Relaxed structures from a DFT study of a Si dangling bond (backed by three Si) near the interface of Al2O3 on Si(001)

They can include metastable forms and reference structures, such as a clean host or a free molecule. Learned potentials proposed many of the starting structures, and made any amorphous part.

A periodic cell (Al108H7O186Si208, net moment 1 μB), relaxed in HSE06:
509
Lattice="10.8885 10.8885 0 -10.8885 10.8885 0 0.0498 0.3116 31.9149" pbc="T T T"
O 1.422 4.227 0.088
O -6.87 7.091 0.13
O 4.018 7.091 0.13
O 1.423 15.115 0.088
Si 0.219 5.29 0.545
Si -5.794 5.923 0.539
Si 5.094 5.922 0.539
Si -4.889 10.425 0.507
Si 6 10.424 0.507
Si 0.219 16.178 0.545
Si -2.519 2.584 0.552
Si -2.52 13.474 0.553
Si -0.196 0.459 0.682
Si 2.541 3.18 0.727
Si -7.867 8.247 0.729
Si 3.022 8.247 0.731
Si -3.16 8.769 0.667
Si 7.728 8.768 0.666
Si -0.197 11.349 0.685
Si 2.541 14.069 0.728
Si 1.368 6.956 1.821
Si -4.018 12.226 1.843
Si 6.871 12.226 1.842
Si 1.369 17.844 1.821
Si -1.34 4.169 1.893
Si -4.099 6.978 1.851
Si 6.789 6.977 1.852
Si -1.398 9.713 1.894
Si 9.49 9.712 1.892
Si -1.34 15.058 1.894
Si 1.415 1.549 1.989
Si 4.098 4.34 1.988
Si -6.589 9.671 2.005
Si 4.3 9.671 2.006
Si 1.415 12.438 1.991
Si 4.099 15.229 1.988
Si -2.698 5.597 3.179
Si 0.028 8.321 3.186
Si -8.051 11.04 3.248
Si 2.837 11.04 3.25
Si -5.374 13.727 3.158
Si 5.515 13.727 3.158
Si -2.698 16.486 3.179
Si 0.028 19.209 3.184
Si -0.007 2.862 3.341
Si 2.702 5.659 3.322
Si -0.007 13.75 3.344
Si 2.702 16.547 3.322
Si -5.356 8.27 3.385
Si 5.532 8.269 3.386
Si -2.686 11.033 3.361
Si 8.203 11.032 3.359
Si -4.039 4.216 4.554
Si -1.337 6.962 4.569
Si -9.473 9.673 4.563
Si 1.416 9.673 4.564
Si -6.735 12.428 4.605
Si 4.155 12.429 4.605
Si -4.039 15.105 4.554
Si -1.337 17.852 4.569
Si -1.33 1.504 4.7
Si 1.377 4.249 4.654
Si -6.789 6.959 4.685
Si 4.099 6.959 4.685
Si -4.012 9.645 4.712
Si 6.878 9.645 4.712
Si -1.33 12.392 4.702
Si 1.378 15.139 4.655
Si 0.071 0.127 5.974
Si -2.701 2.896 5.994
Si 2.769 2.876 5.974
Si -5.398 5.561 5.96
Si 0.017 5.619 5.982
Si 5.489 5.561 5.96
Si -8.143 8.339 5.995
Si -2.645 8.286 6.023
Si 2.745 8.338 5.996
Si 0.072 11.014 5.978
Si -5.401 11.051 5.997
Si 5.488 11.051 5.997
Si -2.701 13.785 5.995
Si 2.771 13.766 5.976
Si 0.018 16.509 5.982
Si -2.644 19.177 6.022
Si 1.415 1.5 7.338
Si -1.329 4.249 7.348
Si 4.132 4.226 7.332
Si -4.04 6.922 7.342
Si 6.848 6.924 7.34
Si 1.396 6.967 7.35
Si 9.609 9.669 7.348
Si 1.418 12.389 7.339
Si -1.329 15.14 7.348
Si 4.134 15.115 7.334
Si 1.396 17.857 7.35
Si -6.775 9.688 7.35
Si -1.28 9.665 7.351
Si 4.115 9.689 7.35
Si -4.042 12.41 7.362
Si 6.848 12.41 7.362
Si 0.037 2.864 8.692
Si -2.677 5.592 8.724
Si 2.779 5.592 8.689
Si -5.401 8.308 8.691
Si 0.057 8.322 8.726
Si 5.488 8.31 8.691
Si -8.131 11.032 8.719
Si -2.651 11.036 8.695
Si 2.761 11.033 8.72
Si 8.24 11.037 8.697
Si -5.412 13.773 8.708
Si 0.038 13.755 8.69
Si 5.481 13.773 8.71
Si -2.677 16.484 8.723
Si 2.781 16.483 8.688
Si 0.058 19.217 8.723
Si 1.409 4.228 10.035
Si -4.015 9.665 10.041
Si 6.875 9.667 10.041
Si -6.764 12.398 10.046
Si 4.13 12.399 10.048
Si 1.41 15.121 10.033
Si -1.31 1.506 10.092
Si -4.033 4.227 10.076
Si -6.748 6.943 10.07
Si 4.141 6.942 10.067
Si -1.316 6.974 10.066
Si -9.487 9.678 10.101
Si 1.401 9.677 10.097
Si -1.311 12.397 10.086
Si -4.038 15.119 10.069
Si -1.317 17.873 10.059
Si 2.747 2.846 11.396
Si -5.347 5.612 11.444
Si 0.052 5.6 11.384
Si -8.118 8.297 11.428
Si -2.67 8.32 11.445
Si 2.769 8.295 11.422
Si 8.218 8.324 11.447
Si -5.36 11.062 11.369
Si 5.537 11.065 11.375
Si -2.705 13.749 11.438
Si 2.751 13.739 11.392
Si -5.35 16.501 11.443
Si 0.054 16.505 11.373
Si 0.037 0.142 11.484
Si -2.7 2.857 11.45
Si 0.035 11.031 11.476
Si -1.33 4.27 12.73
Si -6.695 9.684 12.682
Si 4.191 9.686 12.672
Si -6.723 15.068 12.694
Si 4.17 15.067 12.696
Si -1.342 15.181 12.702
Si 1.412 1.515 12.825
Si 1.389 6.933 12.782
Si -1.36 9.686 12.849
Si -4.051 12.374 12.831
Si 1.409 12.409 12.811
Si 6.848 12.372 12.849
Si 1.391 17.824 12.787
Si -3.976 6.96 12.855
Si 9.529 9.686 12.857
Si -3.981 17.853 12.854
Si 2.829 5.519 14.011
Si 2.832 16.407 14.012
Si -0.033 2.911 14.102
Si -5.351 8.416 14.107
Si 5.53 8.42 14.104
Si -8.023 10.996 14.074
Si 2.866 10.994 14.058
Si -0.044 13.832 14.055
Si -2.597 5.568 14.226
Si -0.002 8.279 14.161
Si -5.429 13.756 14.164
Si 5.46 13.756 14.171
Si -2.603 16.459 14.224
Si -0.007 19.165 14.169
Si -2.731 11.04 14.272
Si 8.169 11.033 14.298
Si -6.718 6.957 15.267
Si 4.159 6.966 15.263
Si 1.455 4.191 15.371
Si -9.433 9.655 15.368
Si 1.451 9.671 15.356
Si 1.445 15.078 15.357
Si -1.385 12.546 15.517
Si -4.043 15.084 15.525
Si 6.856 15.079 15.528
Si -1.363 1.614 15.589
Si -6.773 12.371 15.557
Si 4.104 12.369 15.553
Si -1.28 6.946 15.675
Si -4.109 9.686 15.709
Si 6.768 9.684 15.714
Si -1.287 17.831 15.681
Si -10.349 11.485 16.422
Si 0.473 11.492 16.397
Si -5.169 5.895 16.645
Si 5.702 5.896 16.641
Si 2.682 8.138 16.613
Si -8.699 13.193 16.583
Si 2.159 13.177 16.562
Si 2.688 19.009 16.616
Si 0.526 5.813 16.755
Si 0.522 16.691 16.754
Si -2.901 8.107 17.021
Si -2.926 13.617 17.041
Si -2.917 18.989 17.023
O 1.575 7.026 17.146
Si -5.279 11.324 17.083
Si 5.594 11.323 17.089
Si 7.961 13.609 17.052
O 1.58 17.897 17.146
O -4.021 6.914 17.277
O -4.036 17.796 17.28
O -3.911 12.272 17.503
O 6.959 12.276 17.508
H 4.926 5.335 17.763
O -7.304 8.719 17.805
O 3.589 8.72 17.8
H 0.163 11.203 17.827
H 4.947 16.228 17.771
O 2.229 2.413 18.242
O 0.434 5.061 18.207
O 2.177 13.255 18.224
O 0.433 15.934 18.203
O -2.36 8.759 18.388
O 8.508 8.754 18.391
O -2.61 3.346 18.479
O -2.601 14.238 18.469
O -5.684 11.269 18.716
O 5.192 11.268 18.723
Al 1.065 3.645 19.236
O -9.522 10.072 19.201
Al -9.282 11.765 19.233
Al 1.061 14.524 19.248
O 1.484 10.041 19.291
Al 1.607 11.75 19.28
Al -3.86 11.779 19.402
Al 7.017 11.781 19.405
Al -7.146 8.247 19.451
Al 3.724 8.27 19.456
O 0.325 2.061 19.616
O 2.493 4.694 19.611
O -5.453 7.601 19.614
O 5.421 7.609 19.618
O -2.103 11.498 19.604
O 8.774 11.495 19.593
O 2.496 15.571 19.603
O 0.343 12.948 19.684
Al 1.152 16.946 19.746
Al 1.155 6.055 19.76
O -5.483 15.59 19.828
O 5.404 15.589 19.833
O -2.97 5.606 19.867
Al -2.24 9.635 19.928
Al 8.632 9.638 19.924
O -2.977 16.5 19.859
O 2.238 7.485 20.003
Al -4.638 17.04 20.05
O 2.229 18.389 19.979
Al -3.253 3.77 20.149
Al -4.629 6.143 20.058
O -0.202 7.207 20.104
Al -3.254 14.664 20.14
O -0.21 18.099 20.079
O -3.978 10.164 20.302
O 6.899 10.169 20.311
O -4.306 13.186 20.306
O 6.576 13.186 20.315
Al 0.827 19.691 20.319
Al 0.853 8.786 20.359
Al -6.445 11.098 20.394
Al 4.439 11.104 20.406
O -8.009 11.911 20.48
O 2.898 11.951 20.494
Al -1.051 1.6 20.6
Al 3.898 4.425 20.58
O 0.27 4.673 20.57
Al -1.056 12.491 20.628
Al 3.897 15.317 20.586
O 0.274 15.573 20.572
Al -1.769 6.627 20.706
O -6.602 9.403 20.674
O 4.281 9.41 20.689
Al -1.776 17.523 20.696
O -0.725 9.624 20.812
O -0.746 20.506 20.812
Al -4.859 8.719 20.962
Al 6.018 8.721 20.967
O -2.814 8.103 21.082
O -2.826 18.993 21.08
O -1.818 3.121 21.155
O -1.821 14.021 21.155
O -6.762 13.902 21.61
O 4.133 13.925 21.637
O -4.772 6.603 21.8
O 6.111 6.603 21.797
O -5.658 11.615 21.904
O 5.223 11.623 21.918
O -0.255 0.93 22.008
O 3.417 5.482 22.019
O -0.277 11.816 22.041
Al -8.085 12.774 22.034
O 3.409 16.387 22.014
Al -0.45 4.43 22.141
O 1.372 9.204 22.117
Al 2.816 12.79 22.055
Al -5.038 13.384 22.052
Al 5.851 13.387 22.064
O -3.959 14.94 22.051
O 6.935 14.939 22.054
Al -0.454 15.331 22.14
O 1.374 20.103 22.085
O -1.801 5.685 22.233
O -1.804 16.584 22.225
O 1.534 3.105 22.371
O 1.534 14.001 22.38
Al -0.248 10.033 22.52
Al -0.247 20.926 22.503
O -4.672 9.136 22.727
O 6.206 9.137 22.732
Al 4.659 6.461 22.761
Al 4.66 17.353 22.76
Al -2.681 8.439 22.886
Al 8.208 8.441 22.881
Al -4.221 10.928 22.899
Al 6.659 10.929 22.903
O -3.525 12.556 22.899
O 7.361 12.555 22.908
Al -2.56 3.112 22.963
Al 2.176 4.631 22.978
Al -2.563 14.006 22.96
Al 2.174 15.531 22.979
Al -3.661 5.57 23.1
O 0.723 5.594 23.052
Al -3.664 16.462 23.095
O 0.72 16.491 23.052
O -6.906 7.968 23.247
O -0.894 8.297 23.182
O 8.339 10.213 23.245
O -0.892 19.194 23.18
O 3.981 7.959 23.259
O -2.54 10.212 23.25
O -8.714 11.763 23.315
O 2.171 11.772 23.32
O -0.815 3.155 23.43
Al -8.464 8.772 23.387
Al 2.424 8.759 23.408
O -0.816 14.056 23.429
Al 0.429 1.793 23.495
Al 0.433 12.697 23.498
Al 0.018 6.982 23.942
Al 0.017 17.879 23.94
O -3.233 7.146 23.957
O -5.597 13.62 23.959
O 5.293 13.619 23.97
O -5.397 16.454 23.994
O 5.49 16.454 23.992
O -3.232 18.037 23.954
O -0.141 10.816 24.242
O -0.156 21.724 24.221
O -2.921 4.345 24.304
Al -5.909 9.175 24.268
Al 4.978 9.174 24.272
O -2.923 15.239 24.299
O 2.989 4.139 24.442
O 2.989 15.033 24.442
O -5.16 10.825 24.483
O 5.725 10.824 24.491
O 1.467 7.829 24.573
O 1.468 18.732 24.557
O -7.689 9.749 24.711
O 3.195 9.747 24.718
Al -6.134 15.089 24.705
Al 4.754 15.09 24.708
Al -1.754 10.475 24.834
Al 9.125 10.481 24.826
Al -8.732 11.329 25.073
Al 2.141 11.325 25.076
Al -5.8 12.312 25.081
Al 5.08 12.309 25.087
O 1.057 2.048 25.279
O 1.048 12.943 25.283
O -0.618 6.144 25.356
O -0.618 17.037 25.353
Al -2.008 5.061 25.589
Al -3.488 7.679 25.645
Al 7.401 7.681 25.642
O -5.176 8.293 25.64
O 5.712 8.291 25.642
Al -2.007 15.952 25.585
O -2.33 9.039 25.694
O 8.558 9.043 25.689
O -7.431 12.454 25.674
O 3.448 12.453 25.676
Al 2.338 3.137 25.846
Al 2.335 14.027 25.846
Al 2.006 8.438 26.192
O -2.345 11.478 26.187
O 8.541 11.481 26.184
Al 2.009 19.329 26.18
O -3.154 6.1 26.439
O -9.444 10.225 26.427
O 1.444 10.221 26.439
O -3.153 16.99 26.436
O -6.378 15.229 26.481
O 4.509 15.23 26.484
O 1.86 4.882 26.608
O -5.007 12.896 26.562
O 5.875 12.894 26.568
O 1.859 15.772 26.605
O 3.476 18.323 26.747
O -1.014 4.221 26.811
O 3.476 7.433 26.754
O -1.014 15.112 26.808
Al 0.284 5.745 26.919
Al 0.283 16.636 26.917
Al 3.418 5.701 27.061
Al 3.416 16.591 27.061
O 0.805 7.519 27.179
Al -3.53 12.252 27.187
Al 7.355 12.253 27.186
O 0.808 18.41 27.169
Al 8.234 9.758 27.348
Al -5.69 8.113 27.415
Al 5.199 8.113 27.417
Al -2.656 9.756 27.351
O -3.634 8.287 27.664
O 7.258 8.288 27.663
Al -10.466 10.863 27.742
Al 0.42 10.861 27.75
O -8.116 13.758 27.712
Al -6.142 13.753 27.684
O 2.771 13.761 27.715
Al 4.743 13.754 27.687
O -0.946 9.727 27.942
O -0.944 20.617 27.935
Al -1.213 2.981 27.996
Al -1.211 13.871 27.994
Al -3.263 6.59 28.163
O -3.827 10.883 28.225
O 7.062 10.883 28.225
O -2.919 13.535 28.175
O 7.966 13.534 28.176
Al -3.261 17.479 28.161
O -0.263 1.524 28.328
O -5.225 6.543 28.258
O 5.666 6.543 28.258
O -0.263 12.413 28.33
O -6.188 9.423 28.383
O 4.701 9.423 28.384
O -1.449 6.896 28.537
Al -0.243 8.139 28.474
O -1.444 17.785 28.531
Al -0.24 19.029 28.465
O 0.512 5.236 28.682
O 0.513 16.126 28.68
Al 1.914 4.202 28.787
O 3.337 5.271 28.833
O -6.44 12.243 28.789
O 4.446 12.243 28.792
Al 1.913 15.091 28.79
O 3.334 16.163 28.834
O -9.08 10.954 28.934
O 1.807 10.955 28.941
Al -8.169 12.438 28.948
Al 2.718 12.439 28.951
O -5.267 14.669 28.957
O 5.618 14.669 28.96
Al -5.423 10.747 29.132
Al 5.466 10.748 29.133
O -2.918 5.227 29.287
O -2.916 16.118 29.286
Al 5.015 5.401 29.416
Al 5.013 16.291 29.417
Al -3.583 14.53 29.533
Al 7.301 14.528 29.534
Al -1.068 5.415 29.622
Al -1.066 16.306 29.62
O -0.983 3.515 29.68
O -0.983 14.405 29.679
O 1.657 2.721 29.853
O 0.56 8.616 29.869
O 1.655 13.611 29.856
O 0.562 19.503 29.862
Al -0.015 2.091 30.168
Al -0.017 12.981 30.17
Al -9.483 9.957 30.378
Al 1.404 9.958 30.383
O -5.178 10.903 30.852
O 5.711 10.904 30.852
O -10.476 11.347 31.038
O 0.411 11.348 31.041
O -5.373 16.458 31.037
O 5.515 16.459 31.038
O -0.597 6.004 31.179
H -2.684 8.701 31.202
H 8.203 8.7 31.202
O -3.346 14.063 31.16
O 7.542 14.061 31.16
O -0.596 16.894 31.178
O -8.29 9.608 31.52
O 2.599 9.609 31.523
H -7.508 13.741 31.554
H 3.381 13.74 31.556
O -1.097 2.002 31.89
O -1.097 12.892 31.891
